Relaxed point defects in LiInSiTeSe3 (P1)

Each is one defect in a periodic cell, named by the atoms that it adds and removes. Nearby atoms may have rearranged, and its site needn't be the most stable one. Unless it was free, the lattice is the bulk crystal's, which may come from another functional.

Li in place of one Te atom (In7Li8Se21Si7Te6, charge -1), relaxed in r2SCAN+rVV10:
49
Lattice="-3.4399 -9.1405 5.1048 -9.4989 3.0499 5.1402 -5.9051 -0.08 -10.2527" pbc="T T T"
Se -7.327 -1.382 -8.741
Se -10.803 -1.535 -6.41
Se -7.262 -4.162 -6.318
Li -9.269 -3.177 -5.162
Li -9.307 -9.069 -5.1
In -12.229 0.141 -5.023
In -6.082 0.134 -4.912
Se -10.454 -4.797 -3.59
Se -10.6 1.584 -3.581
Te -13.962 -1.371 -3.525
Te -7.735 -1.522 -3.442
Si -9.144 -6.415 -2.431
Si -9.28 0.141 -2.383
Si -3 0.146 -2.393
Si -15.489 0.261 -2.394
Se -14.051 -4.511 -1.542
Se -14.021 1.753 -1.367
Se -7.88 -4.743 -1.308
Se -10.702 -1.264 -1.295
Se -4.438 -1.277 -1.341
Se -7.84 1.534 -1.303
Se -10.904 -7.372 -1.194
Li -12.674 -6.018 -0.066
Li -6.298 -0.067 -0.069
Li -12.568 0.01 -0.091
In -9.279 -3.04 0.05
Li -6.307 -6.01 0.157
In -3.016 -2.865 0.152
In -15.814 -3.327 0.313
Se -13.954 -1.496 1.401
Se -7.701 -1.498 1.523
Se -7.791 -7.57 1.563
Te -11.089 -4.473 1.612
Te -10.969 1.592 1.569
Te -4.689 -4.434 1.71
Li -16.47 -5.085 2.506
Si -12.647 -2.79 2.648
Si -6.333 -2.846 2.75
Se -4.996 -7.603 3.79
Se -7.746 -4.26 3.846
Se -14.118 -4.214 3.801
Se -11.175 -1.526 3.859
Se -7.649 2.006 3.88
Li -9.572 -3.022 5.134
In -12.692 -5.924 5.227
In -6.359 -5.932 5.321
Te -8.21 -7.546 6.606
Se -11.046 -4.461 6.621
Si -9.61 -5.837 7.78

Li in place of one Si atom (In7Li8Se21Si6Te7, charge -3), relaxed in r2SCAN+rVV10:
49
Lattice="-3.4399 -9.1405 5.1048 -9.4989 3.0499 5.1402 -5.9051 -0.08 -10.2527" pbc="T T T"
Se -7.362 -1.42 -8.645
Se -7.448 -4.306 -6.568
Se -10.762 -1.586 -6.422
Li -9.177 -3.108 -5.129
In -12.166 0.069 -4.955
In -5.946 0.153 -4.975
Te -7.832 -7.498 -3.741
Se -10.661 -4.518 -3.572
Se -10.496 1.519 -3.597
Te -7.624 -1.478 -3.472
Te -13.911 -1.435 -3.432
Si -9.295 -5.971 -2.438
Si -15.49 0.221 -2.372
Si -9.224 0.097 -2.334
Si -3.034 0.139 -2.349
Se -10.768 -7.388 -1.41
Se -7.835 -4.626 -1.352
Se -10.648 -1.311 -1.258
Se -14.006 1.593 -1.312
Se -14.178 -4.614 -1.222
Se -7.876 1.487 -1.159
Se -4.394 -1.218 -1.149
Li -6.344 -6.254 0.001
Li -6.248 -0.003 0.044
Li -12.438 -6.047 0.05
In -2.862 -3.001 0.089
Li -12.564 -0.073 0.056
In -9.351 -3.114 0.222
In -15.464 -2.739 0.199
Te -4.791 -4.472 1.53
Se -7.658 -1.507 1.508
Se -14.1 -1.215 1.576
Se -7.861 -7.537 1.669
Te -10.89 -4.675 1.724
Te -10.955 1.572 1.731
Si -6.301 -2.875 2.704
Li -12.674 -2.86 2.795
Se -4.998 -7.596 3.808
Se -14.29 -4.483 3.778
Se -7.663 1.782 3.815
Se -7.741 -4.215 3.866
Se -10.94 -1.427 3.852
Li -9.527 3.005 5.094
In -12.866 -5.889 5.225
Li -9.635 -2.973 5.168
In -6.367 -5.915 5.26
Te -8.133 -7.47 6.733
Se -11.055 -4.524 6.663
Si -9.701 -5.87 7.88

Li in place of one Si atom (In7Li8Se21Si6Te7, charge -2, atomic moments summing to 0.6 μB), relaxed in r2SCAN+rVV10:
49
Lattice="-3.4399 -9.1405 5.1048 -9.4989 3.0499 5.1402 -5.9051 -0.08 -10.2527" pbc="T T T"
Se -7.326 -1.505 -8.81
Se -7.5 -4.329 -6.658
Se -10.67 -1.619 -6.436
Li -9.143 -3.155 -5.087
In -12.143 0.026 -5.018
In -5.957 0.072 -4.936
Te -7.872 -7.481 -3.605
Se -10.541 1.458 -3.56
Se -10.686 -4.51 -3.509
Te -13.913 -1.479 -3.512
Te -7.617 -1.551 -3.399
Si -2.967 0.139 -2.369
Si -15.498 0.167 -2.442
Si -9.37 -5.958 -2.318
Si -9.222 0.063 -2.324
Se -14.051 1.577 -1.38
Se -10.823 -7.302 -1.164
Se -14.202 -4.573 -1.167
Se -7.909 -4.636 -1.193
Se -10.662 -1.304 -1.196
Se -4.348 -1.229 -1.206
Se -7.823 1.49 -1.239
Li -6.317 -6.31 -0.045
In -2.855 -3.069 -0.043
Li -6.184 0.022 0.003
Li -12.623 -0.049 0.075
In -15.588 -2.726 0.187
Li -12.552 -5.934 0.272
In -9.308 -2.994 0.308
Te -4.744 -4.518 1.449
Se -7.556 -1.462 1.538
Se -14.332 -1.072 1.549
Se -7.801 -7.584 1.614
Te -10.911 1.563 1.694
Te -10.976 -4.361 1.967
Si -6.201 -2.892 2.67
Li -13.078 -2.662 2.877
Se -10.942 -1.555 3.621
Se -14.284 -4.6 3.728
Se -4.934 -7.596 3.787
Se -7.644 -4.257 3.794
Se -7.626 1.795 3.796
Li -9.58 -3.032 5.056
In -12.774 -5.911 5.212
In -6.305 -5.935 5.259
Se -11.003 -4.512 6.635
Te -8.084 -7.459 6.736
Si -9.656 -5.859 7.876
Li -12.89 -6.103 10.192

Li in place of one In atom (In6Li8Se21Si7Te7, charge -1, atomic moments summing to 0.6 μB), relaxed in r2SCAN+rVV10:
49
Lattice="-3.4399 -9.1405 5.1048 -9.4989 3.0499 5.1402 -5.9051 -0.08 -10.2527" pbc="T T T"
Se -7.352 -1.455 -8.735
Se -10.817 -1.569 -6.395
Se -7.331 -4.204 -6.265
Li -9.246 -3.099 -5.158
Li -15.358 2.949 -5.123
In -12.252 0.077 -4.942
In -5.976 0.125 -4.928
Te -7.746 -7.588 -3.568
Se -10.647 -4.598 -3.599
Se -10.578 1.548 -3.562
Te -7.704 -1.479 -3.489
Te -13.962 -1.459 -3.407
Si -9.334 -6.034 -2.398
Si -9.251 0.137 -2.361
Si -2.989 0.167 -2.393
Si -15.559 0.185 -2.345
Se -14.048 1.668 -1.381
Se -10.808 -7.381 -1.3
Se -7.884 -4.64 -1.315
Se -10.685 -1.27 -1.284
Se -4.42 -1.245 -1.326
Se -7.806 1.514 -1.267
Se -14.362 -4.702 -1.028
Li -12.597 -6.105 0.003
Li -6.292 -6.131 -0.005
Li -12.562 -0.017 -0.012
Li -6.231 -0.023 -0.009
In -9.301 -2.979 0.127
In -3.014 -2.909 0.124
Li -15.372 -2.753 0.119
Se -7.666 -1.486 1.517
Se -7.78 -7.528 1.568
Te -11.032 -4.487 1.638
Te -4.756 -4.479 1.621
Se -13.909 -1.437 1.576
Te -10.957 1.628 1.569
Si -6.326 -2.872 2.735
Si -12.572 -2.785 2.708
Se -4.978 -7.608 3.814
Se -13.981 -4.254 3.796
Se -7.768 -4.269 3.821
Se -7.74 1.72 3.758
Se -11.069 -1.537 3.907
Li -9.545 -3.061 5.218
In -6.408 -5.965 5.27
In -12.623 -5.905 5.263
Te -8.159 -7.515 6.723
Se -11.014 -4.488 6.728
Si -9.7 -5.926 7.934

Si in place of one Se atom (In7Li7Se20Si8Te7, charge -2), loosely relaxed in r2SCAN+rVV10:
49
Lattice="-3.4399 -9.1405 5.1048 -9.4989 3.0499 5.1402 -5.9051 -0.08 -10.2527" pbc="T T T"
Se -7.396 -1.503 -8.614
Se -7.462 -4.332 -6.448
Se -10.808 -1.568 -6.407
Li -9.243 -3.096 -5.113
In -12.227 0.078 -4.957
In -5.944 0.121 -4.953
Te -7.843 -7.575 -3.57
Se -10.7 -4.554 -3.575
Se -10.592 1.561 -3.561
Te -7.692 -1.437 -3.48
Te -13.937 -1.468 -3.435
Si -9.348 -5.969 -2.395
Si -2.996 0.075 -2.325
Si -15.521 0.161 -2.348
Si -9.249 0.17 -2.338
Se -10.786 -7.39 -1.331
Se -14.167 -4.597 -1.261
Se -7.9 -4.608 -1.295
Se -10.685 -1.273 -1.305
Se -14.04 1.473 -1.206
Se -7.884 1.57 -1.208
Se -4.419 -1.162 -1.107
Li -12.606 -6.15 -0.033
Li -6.266 -6.124 -0.023
In -2.841 -3.1 -0.041
Li -0.071 -0.054 0.05
Li -6.278 0.064 0.004
Li -12.467 -0.086 0.111
In -9.339 -2.96 0.191
In -15.557 -2.902 0.193
Se -7.694 -7.611 1.522
Se -7.643 -1.461 1.503
Te -11.092 -4.539 1.554
Te -4.775 -4.44 1.568
Se -13.933 -1.486 1.568
Te -10.879 1.406 1.845
Si -6.319 -2.876 2.703
Si -12.446 -2.773 2.836
Si -10.826 -1.361 3.565
Se -14.043 -4.256 3.731
Se -4.96 -7.622 3.783
Se -7.778 -4.241 3.819
Se -7.679 1.857 3.848
Li -9.572 -2.966 5.143
In -6.387 -5.954 5.203
In -12.861 -5.898 5.369
Se -11.012 -4.451 6.639
Te -8.151 -7.47 6.726
Si -9.706 -5.847 7.854

Si in place of one Se atom (In7Li7Se20Si8Te7, charge -1, atomic moments summing to 0.4 μB), loosely relaxed in r2SCAN+rVV10:
49
Lattice="-3.4399 -9.1405 5.1048 -9.4989 3.0499 5.1402 -5.9051 -0.08 -10.2527" pbc="T T T"
Li -5.943 -0.124 -10.168
Se -7.415 -1.459 -8.586
Se -7.454 -4.339 -6.451
Se -10.81 -1.567 -6.4
Li -9.241 -3.102 -5.119
In -12.222 0.093 -4.97
In -5.944 0.116 -4.95
Se -10.679 -4.557 -3.569
Te -7.795 -7.574 -3.54
Te -7.697 -1.454 -3.49
Te -13.955 -1.443 -3.469
Se -10.6 1.567 -3.549
Si -9.33 -5.973 -2.387
Si -9.263 0.147 -2.36
Si -15.536 0.172 -2.357
Si -3.025 0.131 -2.327
Se -10.773 -7.381 -1.322
Se -14.15 -4.59 -1.293
Se -7.882 -4.604 -1.291
Se -10.688 -1.279 -1.297
Se -4.45 -1.177 -1.181
Se -14.048 1.482 -1.229
Se -7.839 1.53 -1.249
Li -12.609 -6.161 -0.034
Li -6.279 -6.106 0.013
In -2.894 -2.995 0.009
Li -6.273 0.033 0.037
Li -12.513 -0.086 0.056
In -9.315 -2.968 0.175
In -15.548 -2.917 0.167
Se -7.731 -7.571 1.537
Se -7.667 -1.466 1.539
Te -11.105 -4.519 1.557
Te -4.757 -4.437 1.583
Se -13.972 -1.462 1.593
Te -10.948 1.533 1.71
Si -6.316 -2.877 2.715
Si -12.506 -2.79 2.801
Si -10.876 -1.386 3.681
Se -4.961 -7.637 3.819
Se -14.021 -4.27 3.802
Se -7.756 -4.299 3.785
Se -7.689 1.855 3.829
Li -9.476 -3.065 5.147
In -6.369 -5.957 5.235
In -12.726 -5.947 5.296
Te -8.141 -7.486 6.733
Se -11.041 -4.468 6.662
Si -9.694 -5.867 7.856

Si in place of one Te atom (In7Li7Se21Si8Te6, charge -2), relaxed in r2SCAN+rVV10:
49
Lattice="-3.4399 -9.1405 5.1048 -9.4989 3.0499 5.1402 -5.9051 -0.08 -10.2527" pbc="T T T"
Se -7.276 -1.524 -8.705
Se -7.427 -4.365 -6.391
Se -10.804 -1.582 -6.416
Li -9.247 -3.147 -5.112
In -12.236 0.113 -4.986
In -5.954 0.184 -5.037
Li -9.14 -9.06 -4.933
Se -10.581 1.585 -3.593
Se -10.667 -4.54 -3.53
Te -13.914 -1.499 -3.481
Te -7.677 -1.435 -3.536
Si -7.759 -7.72 -3.207
Si -9.2 -6.121 -2.526
Si -9.239 0.165 -2.413
Si -2.969 0.191 -2.357
Si -15.512 0.078 -2.319
Se -7.91 -4.56 -1.352
Se -10.799 -7.291 -1.278
Se -10.68 -1.202 -1.306
Se -4.402 -1.236 -1.295
Se -14.061 1.477 -1.251
Se -7.792 1.523 -1.288
Se -14.219 -4.535 -1.229
Li -6.456 -6.216 -0.204
Li -12.602 -6.055 -0.035
Li -12.491 -0.02 0.036
Li -6.24 -0.011 0.014
In -9.265 -2.923 0.079
In -3.02 -2.905 0.177
In -15.858 -3.144 0.486
Te -4.862 -4.482 1.522
Se -13.903 -1.492 1.48
Se -7.766 -7.539 1.577
Te -11.016 -4.463 1.59
Se -7.701 -1.412 1.579
Te -10.932 1.643 1.607
Si -6.351 -2.853 2.714
Si -12.584 -2.846 2.695
Se -14.014 -4.309 3.739
Se -7.768 -4.282 3.792
Se -7.705 1.856 3.805
Se -4.953 -7.629 3.894
Se -11.13 -1.524 3.863
Li -9.557 -3.046 5.144
In -12.622 -5.907 5.243
In -6.331 -5.888 5.291
Te -8.155 -7.449 6.69
Se -11.021 -4.45 6.691
Si -9.668 -5.853 7.898

Si in place of one Te atom (In7Li7Se21Si8Te6, charge -1, atomic moments summing to 0.3 μB), relaxed in r2SCAN+rVV10:
49
Lattice="-3.4399 -9.1405 5.1048 -9.4989 3.0499 5.1402 -5.9051 -0.08 -10.2527" pbc="T T T"
Se -7.337 -1.487 -8.677
Se -7.365 -4.296 -6.365
Se -10.791 -1.568 -6.403
Li -9.237 -3.13 -5.125
Li -15.341 2.882 -5.082
In -12.209 0.112 -4.977
In -5.962 0.152 -4.995
Si -8.026 -7.593 -3.667
Se -10.583 1.58 -3.555
Se -10.66 -4.52 -3.523
Te -13.935 -1.454 -3.488
Te -7.68 -1.45 -3.518
Si -9.245 -6.041 -2.474
Si -9.234 0.155 -2.39
Si -2.989 0.175 -2.359
Si -15.489 0.153 -2.338
Se -10.773 -7.289 -1.259
Se -14.194 -4.551 -1.263
Se -7.848 -4.611 -1.316
Se -10.655 -1.255 -1.3
Se -4.425 -1.249 -1.296
Se -7.798 1.527 -1.272
Se -14.02 1.57 -1.305
Li -12.621 -6.085 -0.025
Li -6.322 -6.105 0.032
Li -12.506 -0.029 -0.024
Li -6.23 -0.003 0.03
In -9.263 -2.97 0.115
In -3.034 -2.9 0.179
In -15.735 -3.079 0.403
Se -13.917 -1.472 1.518
Se -7.774 -7.545 1.579
Te -11.04 -4.485 1.618
Se -7.679 -1.462 1.563
Te -10.953 1.622 1.608
Te -4.765 -4.489 1.652
Si -12.594 -2.848 2.721
Si -6.331 -2.863 2.751
Se -14.05 -4.279 3.775
Se -7.752 -4.282 3.828
Se -7.674 1.802 3.756
Se -4.956 -7.641 3.872
Se -11.137 -1.524 3.873
Li -9.562 -3.051 5.156
In -12.652 -5.926 5.254
In -6.324 -5.915 5.303
Te -8.125 -7.471 6.715
Se -11.036 -4.46 6.682
Si -9.667 -5.864 7.872

Si in place of one Li atom (In7Li6Se21Si8Te7, charge +3), relaxed in r2SCAN+rVV10:
49
Lattice="-3.4399 -9.1405 5.1048 -9.4989 3.0499 5.1402 -5.9051 -0.08 -10.2527" pbc="T T T"
Se -7.164 -1.376 -8.866
Se -7.452 -4.064 -6.548
Se -10.83 -1.519 -6.405
Si -9.263 -9.099 -5.057
Li -9.262 -3.003 -5.019
In -12.13 0.052 -4.794
In -5.832 0.116 -4.84
Te -7.795 -7.571 -3.599
Se -10.711 -4.561 -3.49
Te -13.983 -1.493 -3.522
Se -10.563 1.622 -3.505
Te -7.601 -1.456 -3.427
Si -2.902 0.007 -2.404
Si -15.305 0.249 -2.358
Si -9.186 0.173 -2.368
Si -9.43 -6.003 -2.307
Se -10.632 -1.29 -1.376
Se -10.759 -7.501 -1.277
Se -7.863 -4.702 -1.331
Se -14.24 -4.569 -1.312
Se -13.882 1.613 -1.276
Se -7.758 1.569 -1.281
Se -4.394 -1.227 -1.25
Li -12.624 -6.187 -0.085
In -3.069 -3.034 0.002
In -15.557 -2.743 -0.043
Li -12.468 -0.119 -0.02
Li -6.305 -0.041 0.024
Li -6.223 -6.069 0.081
In -9.297 -2.98 0.097
Te -11.087 -4.533 1.523
Se -7.704 -1.52 1.571
Se -14.018 -1.432 1.567
Te -10.856 1.499 1.596
Se -7.595 -7.55 1.666
Te -4.665 -4.472 1.743
Si -12.646 -2.928 2.642
Si -6.332 -2.882 2.768
Se -14.114 -4.297 3.725
Se -11.136 -1.575 3.712
Se -7.747 -4.388 3.775
Se -7.886 1.926 3.946
Se -4.848 -7.706 3.951
Li -9.623 -3.126 5.052
In -12.712 -5.943 5.169
In -6.518 -5.915 5.479
Se -11.204 -4.376 6.67
Te -8.318 -7.517 6.886
Si -9.847 -5.739 7.834

Si in place of one Li atom (In7Li6Se21Si8Te7, charge +2, atomic moments summing to 0.6 μB), relaxed in r2SCAN+rVV10:
49
Lattice="-3.4399 -9.1405 5.1048 -9.4989 3.0499 5.1402 -5.9051 -0.08 -10.2527" pbc="T T T"
Se -7.221 -1.408 -8.792
Se -7.425 -4.16 -6.534
Se -10.754 -1.586 -6.421
Li -9.228 -3.072 -5.027
In -12.058 0.026 -4.862
In -5.89 0.113 -4.89
Te -7.856 -7.615 -3.656
Se -10.725 -4.535 -3.512
Te -13.929 -1.479 -3.523
Se -10.547 1.605 -3.507
Te -7.633 -1.456 -3.436
Si -9.438 -6.007 -2.371
Si -2.978 0.125 -2.367
Si -15.334 0.21 -2.369
Si -9.192 0.178 -2.344
Se -7.886 -4.705 -1.353
Se -10.791 -7.482 -1.321
Se -14.17 -4.605 -1.309
Se -10.641 -1.257 -1.32
Se -4.425 -1.218 -1.263
Se -13.924 1.581 -1.261
Se -7.763 1.571 -1.253
Li -12.59 -6.175 -0.051
Li -6.27 -6.105 0.037
In -15.544 -2.839 -0.004
Li -6.277 -0.017 0.019
In -9.279 -2.968 0.103
In -3.053 -2.961 0.062
Li -12.456 -0.072 0.05
Se -7.675 -1.485 1.541
Se -7.71 -7.52 1.622
Te -11.059 -4.513 1.559
Se -14.011 -1.459 1.576
Te -4.722 -4.478 1.667
Te -10.885 1.589 1.699
Si -12.632 -2.919 2.682
Si -6.327 -2.865 2.747
Se -14.079 -4.321 3.758
Se -7.811 -4.263 3.784
Se -11.152 -1.551 3.768
Se -5.026 -7.541 3.938
Se -7.665 1.775 3.904
Li -9.643 -3.063 5.144
In -12.681 -5.942 5.244
In -6.547 -5.842 5.394
Se -11.135 -4.434 6.749
Te -8.219 -7.522 6.805
Si -9.746 -5.842 7.855
Si -12.928 -6.039 10.152

In in place of one Se atom (In8Li7Se20Si7Te7, charge +1), relaxed in r2SCAN+rVV10:
49
Lattice="-3.4399 -9.1405 5.1048 -9.4989 3.0499 5.1402 -5.9051 -0.08 -10.2527" pbc="T T T"
Li -5.922 -0.069 -10.124
Se -7.514 -4.435 -6.528
Se -10.66 -1.558 -6.407
Li -9.201 -3.166 -5.074
In -6.038 0.044 -4.985
In -12.11 0.028 -4.924
Se -10.72 -4.537 -3.527
Te -13.899 -1.616 -3.541
Se -10.627 1.582 -3.483
Te -7.864 -7.548 -3.403
Te -7.713 -1.505 -3.415
Si -15.575 -0.021 -2.508
Si -3.017 0.081 -2.36
Si -9.253 0.165 -2.357
Si -9.434 -5.948 -2.277
Se -14.212 1.48 -1.46
Se -7.802 1.612 -1.355
Se -4.381 -1.36 -1.295
Se -10.892 -7.296 -1.153
Se -14.157 -4.655 -1.171
Se -10.684 -1.227 -1.244
Se -7.982 -4.607 -1.137
In -3.063 -3.433 -0.314
Li -6.128 0.101 -0.189
Li -12.693 -0.064 -0.128
Li -6.449 -6.157 0.174
In -15.647 -2.965 0.179
In -9.282 -2.835 0.226
Li -12.46 -5.925 0.401
Se -1.469 -1.824 1.144
Se -7.432 -1.41 1.435
Te -11.033 1.602 1.418
Se -7.852 -7.669 1.604
Te -4.745 -4.563 1.614
Se -14.179 -1.297 1.552
Te -10.997 -3.912 2.152
Si -6.163 -2.858 2.716
Si -12.867 -2.429 3.045
In -9.529 -0.448 3.443
Se -7.64 -4.277 3.732
Se -4.955 -7.695 3.788
Se -14.142 -4.184 3.843
Se -7.64 1.854 3.95
Li -9.507 -3.286 5.068
In -6.313 -5.976 5.232
In -12.651 -5.867 5.197
Te -8.123 -7.502 6.691
Se -11.047 -4.479 6.732
Si -9.643 -5.906 7.86

In in place of one Se atom (In8Li7Se20Si7Te7, charge +3), relaxed in r2SCAN+rVV10:
49
Lattice="-3.4399 -9.1405 5.1048 -9.4989 3.0499 5.1402 -5.9051 -0.08 -10.2527" pbc="T T T"
Se -7.527 -1.109 -8.288
Se -7.45 -4.398 -6.524
Li -9.253 -3.148 -5.203
In -12.17 0.239 -5.099
In -5.857 0.024 -5.042
Li -9.324 -9.166 -4.939
Se -10.624 -4.597 -3.637
Te -7.708 -1.468 -3.641
Se -10.617 1.612 -3.579
Te -7.599 -7.556 -3.476
Si -9.259 0.116 -2.482
Si -9.19 -5.923 -2.448
Si -15.713 0.25 -2.387
Si -3.014 0.069 -2.259
Se -10.757 -1.307 -1.502
Se -13.997 1.38 -1.451
Se -14.071 -4.463 -1.406
Se -7.752 -4.477 -1.434
Se -10.575 -7.268 -1.255
Se -7.807 1.445 -1.324
Se -4.561 -1.285 -1.21
Li -12.686 -6.268 -0.262
Li -6.382 -6.196 -0.184
In -9.429 -3.051 -0.097
Li -12.463 -0.1 -0.074
In -15.465 -2.867 0.164
Li -6.382 0.048 0.163
In -3.711 -2.162 1.065
Te -11.035 -4.696 1.445
Se -7.65 -7.701 1.49
Se -13.778 -1.472 1.611
Te -4.995 -4.517 1.666
Se -8.043 -1.588 1.707
Te -10.967 1.45 1.698
Si -12.41 -2.995 2.61
Si -6.637 -3.066 2.88
In -10.367 -1.222 3.359
Se -4.945 -7.697 3.829
Se -5.096 -1.613 3.785
Se -7.697 2.003 3.82
Se -13.782 -4.183 3.958
Se -7.98 -4.423 4.072
In -12.543 -6.059 5.319
In -6.331 -6.089 5.313
Te -8.732 -0.942 5.898
Li -8.408 -3.545 6.403
Se -10.977 -4.417 6.585
Te -8.137 -7.513 6.878
Si -9.698 -5.78 7.844

In in place of one Se atom (In8Li7Se20Si7Te7, charge +5), loosely relaxed in r2SCAN+rVV10:
49
Lattice="-3.4399 -9.1405 5.1048 -9.4989 3.0499 5.1402 -5.9051 -0.08 -10.2527" pbc="T T T"
Se -7.186 -1.337 -8.723
Se -7.389 -4.13 -6.64
Se -10.755 -1.553 -6.573
Li -9.335 -3.166 -5.191
In -12.097 0.1 -5.003
In -5.754 0.127 -5.004
Te -7.82 -7.582 -3.605
Te -7.688 -1.472 -3.587
Te -13.895 -1.422 -3.59
Se -10.469 1.506 -3.56
Se -10.68 -4.476 -3.496
Si -9.437 -6.057 -2.461
Si -15.253 0.34 -2.458
Si -9.278 0.122 -2.242
In -6.3 -3.343 -2.017
Se -13.987 -4.517 -1.416
Se -10.766 -7.482 -1.278
Se -10.764 -1.336 -1.342
Se -7.758 1.456 -1.227
Se -13.785 1.559 -1.231
Se -8.168 -4.832 -0.893
In -15.694 -3.084 -0.131
Li -12.589 -6.15 -0.049
Li -12.414 -0.031 0.152
In -9.579 -2.849 0.394
Li -6.486 0.185 0.507
Li -6.349 -6.09 0.636
Te -5.171 -3.522 0.668
In -2.421 -3.497 0.997
Se -14.079 -1.575 1.578
Te -11.277 -4.532 1.773
Se -8.125 -1.207 1.818
Te -10.892 1.606 1.885
Se -7.943 -7.726 2.061
Si -5.9 -8.481 2.405
Si -6.538 -2.57 2.675
Si -12.789 -2.989 3.015
Se -4.575 -7.109 3.52
Se -7.673 -4.333 3.512
Se -7.451 1.857 3.72
Se -11.236 -1.582 3.941
Se -14.226 -4.341 4.131
Li -9.453 -3.149 4.926
In -6.271 -5.805 5.139
In -12.544 -5.985 5.333
Te -7.835 -7.508 6.637
Se -10.848 -4.501 6.603
Si -9.449 -5.903 7.744
Li -12.869 -6.068 9.911

In in place of one Se atom (In8Li7Se20Si7Te7, charge -1), loosely relaxed in r2SCAN+rVV10:
49
Lattice="-3.4399 -9.1405 5.1048 -9.4989 3.0499 5.1402 -5.9051 -0.08 -10.2527" pbc="T T T"
Se -7.305 -1.587 -8.806
Se -7.365 -4.308 -6.471
Se -10.774 -1.665 -6.447
Li -9.107 -3.058 -5.113
In -5.783 0.243 -5.099
In -12.104 -0.004 -4.963
Te -7.767 -7.545 -3.674
Se -10.604 -4.476 -3.589
Se -10.436 1.492 -3.592
Te -13.871 -1.507 -3.476
Te -7.432 -1.367 -3.501
Si -9.246 -5.92 -2.481
Si -15.452 0.167 -2.442
Si -9.098 0.141 -2.321
Si -3.259 0.29 -2.31
Se -10.702 -7.36 -1.476
Se -7.789 -4.536 -1.395
Se -14.097 -4.642 -1.32
Se -10.559 -1.293 -1.327
Se -13.966 1.487 -1.31
Se -7.813 1.568 -1.086
In -5.347 -0.757 -0.847
In -3.282 -2.752 -0.219
Li -12.531 -6.226 -0.126
Li -6.131 -5.977 -0.134
Li -12.386 -0.033 -0.014
In -9.27 -3.037 0.145
In -15.469 -2.905 0.1
Li -7.105 0.505 1.119
Se -7.644 -7.343 1.275
Te -11.041 -4.635 1.523
Se -13.807 -1.506 1.531
Te -4.713 -4.526 1.663
Te -11.106 1.649 1.771
Se -7.937 -1.673 1.899
Si -12.512 -2.987 2.723
Si -6.333 -3.047 2.799
Se -14.075 -4.364 3.668
Se -7.594 1.718 3.746
Se -4.961 -7.623 3.757
Se -11.166 -1.694 3.942
Se -7.757 -4.401 3.95
Li -9.529 2.955 5.03
Li -9.526 -3.096 5.188
In -6.218 -5.985 5.265
In -12.848 -5.93 5.345
Se -11.012 -4.543 6.682
Te -8 -7.548 6.764
Si -9.623 -5.93 7.822

In in place of one Se atom (In8Li7Se20Si7Te7, charge -3), loosely relaxed in r2SCAN+rVV10:
49
Lattice="-3.4399 -9.1405 5.1048 -9.4989 3.0499 5.1402 -5.9051 -0.08 -10.2527" pbc="T T T"
Se -7.504 -1.447 -8.324
Se -10.867 -1.655 -6.386
Se -7.283 -4.366 -6.225
Li -9.201 -3.135 -5.14
In -12.216 0.081 -4.959
In -5.905 0.149 -5.009
Te -8.088 -7.539 -3.88
Se -10.752 -4.522 -3.601
Te -7.663 -1.386 -3.556
Se -10.568 1.546 -3.576
Te -13.882 -1.395 -3.312
Si -9.375 -5.973 -2.483
Si -3.102 -0.075 -2.271
Si -9.176 0.209 -2.332
Si -15.537 0.199 -2.217
Se -7.829 -4.68 -1.422
Se -10.591 -1.341 -1.417
Se -10.773 -7.313 -1.29
Se -13.974 1.627 -1.341
Se -14.059 -4.611 -1.153
Se -8.071 1.658 -1.061
Se -4.609 -1.137 -1.01
Li -12.286 0.11 -0.265
Li -6.163 -6.215 -0.139
Li -12.539 -6.136 0.076
In -9.255 -3.049 0.057
In -2.928 -3 0.088
Li -0.204 -0.352 0.072
Li -6.357 0.271 0.063
In -15.315 -3.01 0.541
Se -13.733 -1.102 1.255
Se -7.563 -1.581 1.405
Se -7.611 -7.679 1.485
Te -11.075 -4.407 1.544
Te -4.748 -4.585 1.673
Te -11.003 1.251 1.897
Si -12.534 -2.509 2.648
Si -6.332 -2.994 2.708
Se -14.31 -3.996 3.009
In -10.37 -1.14 3.684
Se -5.01 -7.825 3.849
Se -7.806 -4.367 3.81
Se -7.644 1.856 3.835
In -6.355 -6.045 5.215
In -13.278 -5.49 5.439
Li -9.236 -3.138 5.418
Se -10.898 -4.444 6.687
Te -8.107 -7.486 6.827
Si -9.626 -5.788 7.918

In in place of one Se atom (In8Li7Se20Si7Te7, charge +2, atomic moments summing to 0.6 μB), relaxed in r2SCAN+rVV10:
49
Lattice="-3.4399 -9.1405 5.1048 -9.4989 3.0499 5.1402 -5.9051 -0.08 -10.2527" pbc="T T T"
Se -7.494 -4.442 -6.563
Se -10.633 -1.577 -6.43
Li -9.193 -3.204 -5.073
In -6.015 -0.008 -5.004
Li -9.377 -9.12 -4.928
In -11.986 0.047 -4.939
Te -14.109 -1.551 -3.951
Se -10.71 -4.547 -3.504
Te -7.803 -7.51 -3.366
Te -7.709 -1.528 -3.423
Se -10.614 1.588 -3.421
Si -15.613 0.007 -2.562
Si -9.405 -5.934 -2.25
Si -9.237 0.133 -2.335
Si -3.019 0.075 -2.322
Se -14.176 1.419 -1.503
Se -4.389 -1.377 -1.284
Se -10.718 -1.257 -1.275
Se -7.782 1.556 -1.306
Se -10.853 -7.34 -1.179
Se -14.108 -4.569 -1.242
Se -7.975 -4.571 -1.106
In -3.044 -3.438 -0.324
Li -12.67 -0.085 -0.081
Li -6.153 0.039 -0.104
Li -6.465 -6.143 0.181
In -15.617 -2.947 0.169
In -9.337 -2.844 0.245
Li -12.474 -5.978 0.327
Se -1.529 -1.751 1.143
Te -11 1.566 1.482
Se -7.821 -7.716 1.572
Te -4.777 -4.525 1.586
Se -7.577 -1.374 1.592
Se -14.16 -1.304 1.595
Te -11.035 -4.013 2.116
Si -6.196 -2.862 2.748
Si -12.841 -2.48 3.04
In -9.405 -0.129 3.565
Se -4.946 -7.687 3.787
Se -7.617 -4.33 3.752
Se -14.129 -4.19 3.901
Se -7.563 1.97 4.081
Li -9.729 -3.475 4.775
In -12.63 -5.9 5.209
In -6.293 -6.002 5.277
Te -8.141 -7.499 6.72
Se -11.068 -4.459 6.719
Si -9.617 -5.836 7.835
